Relaxed crystal structures

Ti8Hg4CN3 (P-3m1), relaxed in r2SCAN:
{"group": "P-3m1", "cell": {"a": 3.09, "c": 27.675}, "sites": [["Ti", "2d", "1/3", "2/3", 0.0407], ["Ti", "2d", "1/3", "2/3", 0.2126], ["Ti", "2d", "1/3", "2/3", 0.539], ["Ti", "2d", "1/3", "2/3", 0.7092], ["Hg", "2d", "1/3", "2/3", 0.3759], ["Hg", "2d", "1/3", "2/3", 0.873], ["C", "1a", 0, 0, 0], ["N", "1b", 0, 0, 0.5], ["N", "2c", 0, 0, 0.2518]]}

Zr8Ga4CN3 (P-3m1), relaxed in r2SCAN:
{"group": "P-3m1", "cell": {"a": 3.285, "c": 27.952}, "sites": [["Zr", "2d", "1/3", "2/3", 0.0456], ["Zr", "2d", "1/3", "2/3", 0.2067], ["Zr", "2d", "1/3", "2/3", 0.5451], ["Zr", "2d", "1/3", "2/3", 0.7035], ["Ga", "2d", "1/3", "2/3", 0.3757], ["Ga", "2d", "1/3", "2/3", 0.8733], ["C", "1a", 0, 0, 0], ["N", "1b", 0, 0, 0.5], ["N", "2c", 0, 0, 0.2511]]}

Zr8In4CN3 (P-3m1), relaxed in r2SCAN:
{"group": "P-3m1", "cell": {"a": 3.317, "c": 29.753}, "sites": [["Zr", "2d", "1/3", "2/3", 0.0421], ["Zr", "2d", "1/3", "2/3", 0.2101], ["Zr", "2d", "1/3", "2/3", 0.5417], ["Zr", "2d", "1/3", "2/3", 0.7072], ["In", "2d", "1/3", "2/3", 0.3756], ["In", "2d", "1/3", "2/3", 0.8733], ["C", "1a", 0, 0, 0], ["N", "1b", 0, 0, 0.5], ["N", "2c", 0, 0, 0.251]]}

Ti8In4CN3 (P-3m1), relaxed in r2SCAN:
{"group": "P-3m1", "cell": {"a": 3.096, "c": 27.955}, "sites": [["Ti", "2d", "1/3", "2/3", 0.04], ["Ti", "2d", "1/3", "2/3", 0.2122], ["Ti", "2d", "1/3", "2/3", 0.5394], ["Ti", "2d", "1/3", "2/3", 0.7098], ["In", "2d", "1/3", "2/3", 0.3755], ["In", "2d", "1/3", "2/3", 0.8734], ["C", "1a", 0, 0, 0], ["N", "1b", 0, 0, 0.5], ["N", "2c", 0, 0, 0.251]]}

Zr4Sn2CN (Pmma), relaxed in r2SCAN:
{"group": "Pmma", "cell": {"a": 14.671, "b": 3.341, "c": 5.763}, "sites": [["Zr", "4i", 0.0862, 0, 0.3328], ["Zr", "4j", 0.0851, 0.5, 0.8337], ["Sn", "2e", 0.25, 0, 0.6691], ["Sn", "2f", 0.25, 0.5, 0.1662], ["N", "2a", 0, 0, 0], ["C", "2d", 0, 0.5, 0.5]]}
